Relaxed crystal structures

Ho6ErS8 (Fm-3m), relaxed in r2SCAN:
{"group": "Fm-3m", "cell": {"a": 10.923}, "sites": [["Ho", "24d", 0, 0.25, 0.25], ["Er", "4a", 0, 0, 0], ["S", "8c", 0.25, 0.25, 0.25], ["S", "24e", 0.2493, 0, 0]]}

Ho6ErS8 (Fm-3m), relaxed in PBEsol:
{"group": "Fm-3m", "cell": {"a": 10.806}, "sites": [["Ho", "24d", 0, 0.25, 0.25], ["Er", "4a", 0, 0, 0], ["S", "8c", 0.25, 0.25, 0.25], ["S", "24e", 0.2507, 0, 0]]}

Ho3Tm2S6 (C2/m), relaxed in r2SCAN:
{"group": "C2/m", "cell": {"a": 6.662, "b": 11.525, "c": 6.654, "beta": 109.47}, "sites": [["Ho", "2a", 0, 0, 0], ["Ho", "4g", 0, 0.3377, 0], ["Tm", "4h", 0, 0.1657, 0.5], ["S", "4i", 0.2476, 0, 0.7427], ["S", "8j", 0.2503, 0.3324, 0.7482]]}

Ho5SiS5 (C2/m), relaxed in r2SCAN:
{"group": "C2/m", "cell": {"a": 12.451, "b": 5.525, "c": 7.857, "beta": 108.38}, "sites": [["Ho", "2a", 0, 0, 0], ["Ho", "4i", 0.3354, 0, 0.6643], ["Ho", "4i", 0.3399, 0, 0.1752], ["Si", "2b", 0, 0.5, 0], ["S", "2d", 0, 0.5, 0.5], ["S", "4i", 0.1715, 0, 0.3332], ["S", "4i", 0.1726, 0, 0.8412]]}

Ho5SiS5 (Cm), relaxed in r2SCAN:
{"group": "Cm", "cell": {"a": 6.789, "b": 11.815, "c": 6.761, "beta": 108.92}, "sites": [["Ho", "2a", 0, 0, 0], ["Ho", "4b", -0.0094, 0.3389, 0.0061], ["Ho", "4b", -0.0039, 0.1665, 0.5104], ["Si", "2a", 0.2502, 0, 0.7451], ["S", "2a", 0.7534, 0, 0.2541], ["S", "4b", 0.2511, 0.33, 0.7634], ["S", "4b", 0.7364, 0.328, 0.2515]]}

Li3Ho5S8 (R-3m), relaxed in r2SCAN:
{"group": "R-3m", "cell": {"a": 7.701, "c": 18.733}, "sites": [["Li", "9d", 0.5, 0, 0.5], ["Ho", "3a", 0, 0, 0], ["Ho", "3b", 0, 0, 0.5], ["Ho", "9e", 0.5, 0, 0], ["S", "6c", 0, 0, 0.25], ["S", "18h", 0.1654, 0.8346, 0.0846]]}

Ho4GaS3 (Pm-3m), relaxed in r2SCAN:
{"group": "Pm-3m", "cell": {"a": 5.571}, "sites": [["Ho", "1a", 0, 0, 0], ["Ho", "3c", 0, 0.5, 0.5], ["Ga", "1b", 0.5, 0.5, 0.5], ["S", "3d", 0.5, 0, 0]]}

Ho4GaS3 (Pm-3m), relaxed in PBEsol:
{"group": "Pm-3m", "cell": {"a": 5.509}, "sites": [["Ho", "1a", 0, 0, 0], ["Ho", "3c", 0, 0.5, 0.5], ["Ga", "1b", 0.5, 0.5, 0.5], ["S", "3d", 0.5, 0, 0]]}
